Relaxed structures: F-43m LiZnN(110) on R-3c Ga2O3(01-12)

3 cells of LiZnN(110) on 2 of Ga2O3(01-12), with [001] along [2-1-10]; the film is strained by +3.2% and +2.6% in the plane and −1.4% along its normal. The learned potential PET-MAD placed the film on the substrate, for up to three pairs of terminations. DFT then relaxed up to 6 Å on each side of the interface, with the rest of the substrate held and the rest of the film rigid, and the same atoms of each slab alone.

The interface (40 Ga, 39 Li, 39 N, 60 O and 39 Zn atoms), relaxed in r2SCAN+rVV10:
217
Lattice="4.9855 0 0 0 10.6395 0 0 0 53.76" pbc="T T F"
O 1.763 0.865 7.451
O 0.734 3.525 7.452
O 1.763 6.185 7.451
O 0.734 8.844 7.452
Ga 2.32 2.64 7.877
Ga 0.178 5.299 7.876
Ga 2.32 7.96 7.877
Ga 0.178 10.618 7.876
O 4.029 1.434 8.441
O 3.454 4.095 8.44
O 4.029 6.754 8.441
O 3.454 9.415 8.44
Ga 2.539 0.275 9.252
Ga 4.943 2.933 9.252
Ga 2.539 5.594 9.252
Ga 4.943 8.253 9.252
O 1.713 2.186 9.684
O 0.785 4.846 9.683
O 1.713 7.506 9.684
O 0.785 10.166 9.683
O 3.261 0.429 11.037
O 4.22 3.087 11.037
O 3.261 5.749 11.037
O 4.22 8.406 11.037
Ga 2.491 2.326 11.409
Ga 0.003 4.985 11.407
Ga 2.491 7.646 11.409
Ga 0.003 10.305 11.407
O 0.98 1.133 12.165
O 1.513 3.793 12.165
O 0.98 6.453 12.165
O 1.513 9.113 12.165
Ga 0 2.605 12.93
Ga 2.493 5.265 12.93
Ga 0 7.925 12.93
Ga 2.493 10.585 12.93
O 3.249 1.842 13.267
O 4.229 4.502 13.267
O 3.249 7.162 13.267
O 4.229 9.821 13.267
O 1.736 0.101 14.695
O 0.756 2.76 14.695
O 1.736 5.42 14.695
O 0.756 8.08 14.695
Ga 2.493 1.997 15.032
Ga 0 4.657 15.032
Ga 2.493 7.317 15.032
Ga 0 9.977 15.032
O 4.005 0.809 15.796
O 3.473 3.469 15.796
O 4.005 6.129 15.796
O 3.473 8.789 15.796
Ga 0 2.281 16.561
Ga 2.493 4.941 16.561
Ga 0 7.601 16.561
Ga 2.493 10.261 16.561
O 1.736 1.518 16.898
O 0.756 4.178 16.898
O 1.736 6.838 16.898
O 0.756 9.498 16.898
O 4.229 2.437 18.326
O 3.249 5.097 18.326
O 4.229 7.756 18.326
O 3.249 10.416 18.326
Ga 2.493 1.674 18.663
Ga 0 4.333 18.663
Ga 2.493 6.993 18.663
Ga 0 9.653 18.663
O 0.974 0.497 19.403
O 1.514 3.153 19.438
O 0.972 5.789 19.43
O 1.516 8.467 19.385
Ga 2.501 9.927 20.118
Ga 0.007 1.957 20.19
Ga 2.49 4.627 20.22
Ga 4.963 7.232 20.19
O 3.255 1.218 20.523
O 4.211 9.158 20.489
O 4.216 3.847 20.568
O 3.23 6.481 20.578
O 1.718 10.124 21.826
O 0.776 7.456 21.882
O 0.76 2.117 21.959
O 1.736 4.736 22.018
Ga 0.045 9.252 22.196
Ga 2.485 1.41 22.269
Ga 0.02 3.966 22.309
Ga 2.395 6.594 22.384
O 4.015 0.079 22.952
O 3.458 8.086 23.062
O 3.563 2.727 23.177
O 3.971 5.405 23.223
Ga 2.481 9.649 23.507
Ga 4.968 1.454 23.933
Ga 2.617 4.229 24.009
O 0.836 8.973 24.075
O 1.774 0.779 24.153
O 1.453 6.21 24.277
Ga 4.871 7.369 24.265
O 0.948 3.343 24.357
Li 0.066 4.906 24.751
Li 0.804 10.176 25.496
N 4.207 0.886 25.797
Zn 2.678 2.238 25.856
N 3.481 4.3 25.851
Zn 2.557 6.254 25.934
N 3.902 7.787 25.905
Li 0.152 2.847 26.062
Zn 3.317 9.7 26.091
Li 2.214 4.252 27.377
Zn 4.69 4.921 27.371
Zn 0.296 7.905 27.376
N 1.65 9.676 27.428
Zn 0.325 0.81 27.546
N 1.545 2.41 27.517
N 1.356 6.153 27.574
Li 2.735 7.916 27.607
Li 2.754 0.797 27.678
Li 0.289 2.731 29.059
N 4.028 0.805 29.204
Zn 2.768 2.633 29.181
N 3.946 4.413 29.195
Zn 2.703 6.101 29.192
N 4.008 7.933 29.196
Li 0.339 9.659 29.171
Zn 2.828 9.68 29.244
Li 0.249 6.231 29.263
Zn 0.264 0.847 30.878
Li 2.758 0.847 30.878
N 1.507 2.621 30.878
Zn 0.264 4.394 30.878
Li 2.758 4.394 30.878
N 1.507 6.167 30.878
Zn 0.264 7.941 30.878
Li 2.758 7.94 30.878
N 1.507 9.714 30.878
N 4 0.848 32.572
Li 0.265 2.62 32.572
Zn 2.757 2.621 32.572
N 4 4.394 32.572
Li 0.265 6.167 32.572
Zn 2.757 6.167 32.572
N 4 7.941 32.572
Li 0.265 9.713 32.572
Zn 2.757 9.714 32.572
Zn 0.264 0.847 34.266
Li 2.758 0.847 34.267
N 1.507 2.621 34.266
Zn 0.264 4.394 34.266
Li 2.758 4.394 34.267
N 1.507 6.167 34.266
Zn 0.264 7.941 34.266
Li 2.758 7.94 34.267
N 1.507 9.714 34.266
N 4 0.848 35.96
Li 0.265 2.62 35.961
Zn 2.757 2.621 35.96
N 4 4.394 35.96
Li 0.265 6.167 35.961
Zn 2.757 6.167 35.96
N 4 7.941 35.96
Li 0.265 9.713 35.961
Zn 2.757 9.714 35.96
Zn 0.264 0.847 37.654
Li 2.758 0.847 37.655
N 1.507 2.621 37.654
Zn 0.264 4.394 37.654
Li 2.758 4.394 37.655
N 1.507 6.167 37.654
Zn 0.264 7.941 37.654
Li 2.758 7.94 37.655
N 1.507 9.714 37.654
N 4 0.848 39.348
Li 0.265 2.62 39.349
Zn 2.757 2.621 39.349
N 4 4.394 39.348
Li 0.265 6.167 39.349
Zn 2.757 6.167 39.349
N 4 7.941 39.348
Li 0.265 9.713 39.349
Zn 2.757 9.714 39.349
Zn 0.264 0.847 41.043
Li 2.758 0.847 41.043
N 1.507 2.621 41.042
Zn 0.264 4.394 41.043
Li 2.758 4.394 41.043
N 1.507 6.167 41.042
Zn 0.264 7.941 41.043
Li 2.758 7.94 41.043
N 1.507 9.714 41.042
N 3.998 0.849 42.711
Li 0.274 2.619 42.737
Zn 2.774 2.623 42.709
N 3.998 4.395 42.711
Li 0.274 6.165 42.737
Zn 2.774 6.169 42.709
N 3.998 7.942 42.711
Li 0.274 9.712 42.737
Zn 2.774 9.716 42.709
Li 2.698 0.85 44.35
Li 2.698 4.396 44.35
Li 2.698 7.943 44.35
Zn 0.244 0.847 44.457
N 1.504 2.622 44.469
Zn 0.244 4.393 44.457
N 1.504 6.168 44.469
Zn 0.244 7.94 44.457
N 1.504 9.715 44.469
Zn 3.028 2.624 45.887
Zn 3.028 6.17 45.887
Zn 3.028 9.717 45.887
N 3.966 0.851 46.017
N 3.966 4.397 46.017
N 3.966 7.944 46.017
Li 0.312 2.618 46.331
Li 0.312 6.165 46.331
Li 0.312 9.711 46.331

The strained slab of F-43m LiZnN(110) alone (39 Li, 39 N and 39 Zn atoms), relaxed in r2SCAN+rVV10:
117
Lattice="4.9855 0 0 0 10.6395 0 0 0 34.56" pbc="T T F"
Li 0.305 2.619 6.884
Li 0.302 6.155 6.881
Li 0.3 9.711 6.88
N 3.956 0.847 7.224
N 3.956 4.394 7.224
N 3.955 7.941 7.223
Zn 3.029 2.62 7.374
Zn 3.028 6.168 7.375
Zn 3.026 9.714 7.375
Zn 0.239 0.845 8.779
N 1.499 2.62 8.781
Zn 0.238 4.392 8.782
N 1.498 6.166 8.781
Zn 0.239 7.938 8.777
N 1.498 9.713 8.782
Li 2.684 0.847 8.894
Li 2.682 4.394 8.892
Li 2.683 7.941 8.894
N 3.993 0.846 10.538
Li 0.281 2.618 10.494
Zn 2.779 2.62 10.541
N 3.992 4.393 10.539
Li 0.281 6.167 10.494
Zn 2.778 6.166 10.541
N 3.993 7.939 10.538
Li 0.282 9.711 10.493
Zn 2.78 9.713 10.542
Zn 0.26 0.846 12.204
Li 2.754 0.846 12.204
N 1.504 2.619 12.203
Zn 0.26 4.392 12.204
Li 2.754 4.392 12.204
N 1.504 6.166 12.203
Zn 0.26 7.939 12.204
Li 2.754 7.939 12.204
N 1.504 9.712 12.203
N 3.996 0.846 13.897
Li 0.262 2.619 13.898
Zn 2.753 2.619 13.898
N 3.996 4.392 13.897
Li 0.262 6.165 13.898
Zn 2.753 6.165 13.898
N 3.996 7.939 13.897
Li 0.262 9.712 13.898
Zn 2.753 9.712 13.898
Zn 0.26 0.846 15.592
Li 2.754 0.846 15.592
N 1.504 2.619 15.591
Zn 0.26 4.392 15.592
Li 2.754 4.392 15.592
N 1.504 6.166 15.591
Zn 0.26 7.939 15.592
Li 2.754 7.939 15.592
N 1.504 9.712 15.591
N 3.996 0.846 17.285
Li 0.262 2.619 17.286
Zn 2.753 2.619 17.286
N 3.996 4.392 17.285
Li 0.262 6.165 17.286
Zn 2.753 6.165 17.286
N 3.996 7.939 17.285
Li 0.262 9.712 17.286
Zn 2.753 9.712 17.286
Zn 0.26 0.846 18.98
Li 2.754 0.846 18.98
N 1.504 2.619 18.98
Zn 0.26 4.392 18.98
Li 2.754 4.392 18.98
N 1.504 6.166 18.98
Zn 0.26 7.939 18.98
Li 2.754 7.939 18.98
N 1.504 9.712 18.98
N 3.996 0.846 20.674
Li 0.262 2.619 20.674
Zn 2.753 2.619 20.674
N 3.996 4.392 20.674
Li 0.262 6.165 20.674
Zn 2.753 6.165 20.674
N 3.996 7.939 20.674
Li 0.262 9.712 20.674
Zn 2.753 9.712 20.674
Zn 0.26 0.846 22.368
Li 2.754 0.846 22.368
N 1.504 2.619 22.368
Zn 0.26 4.392 22.368
Li 2.754 4.392 22.368
N 1.504 6.166 22.368
Zn 0.26 7.939 22.368
Li 2.754 7.939 22.368
N 1.504 9.712 22.368
N 3.994 0.847 24.037
Zn 2.771 2.621 24.035
N 3.994 4.394 24.037
Zn 2.771 6.168 24.035
N 3.994 7.94 24.037
Zn 2.771 9.714 24.035
Li 0.27 2.617 24.062
Li 0.27 6.164 24.062
Li 0.27 9.71 24.062
Li 2.694 0.848 25.676
Li 2.694 4.395 25.676
Li 2.694 7.941 25.676
Zn 0.24 0.845 25.782
N 1.5 2.62 25.794
Zn 0.24 4.391 25.782
N 1.5 6.167 25.794
Zn 0.24 7.938 25.782
N 1.5 9.713 25.794
Zn 3.025 2.622 27.213
Zn 3.025 6.169 27.213
Zn 3.025 9.715 27.213
N 3.963 0.849 27.343
N 3.963 4.396 27.343
N 3.963 7.942 27.343
Li 0.308 2.617 27.656
Li 0.308 6.163 27.656
Li 0.308 9.71 27.656
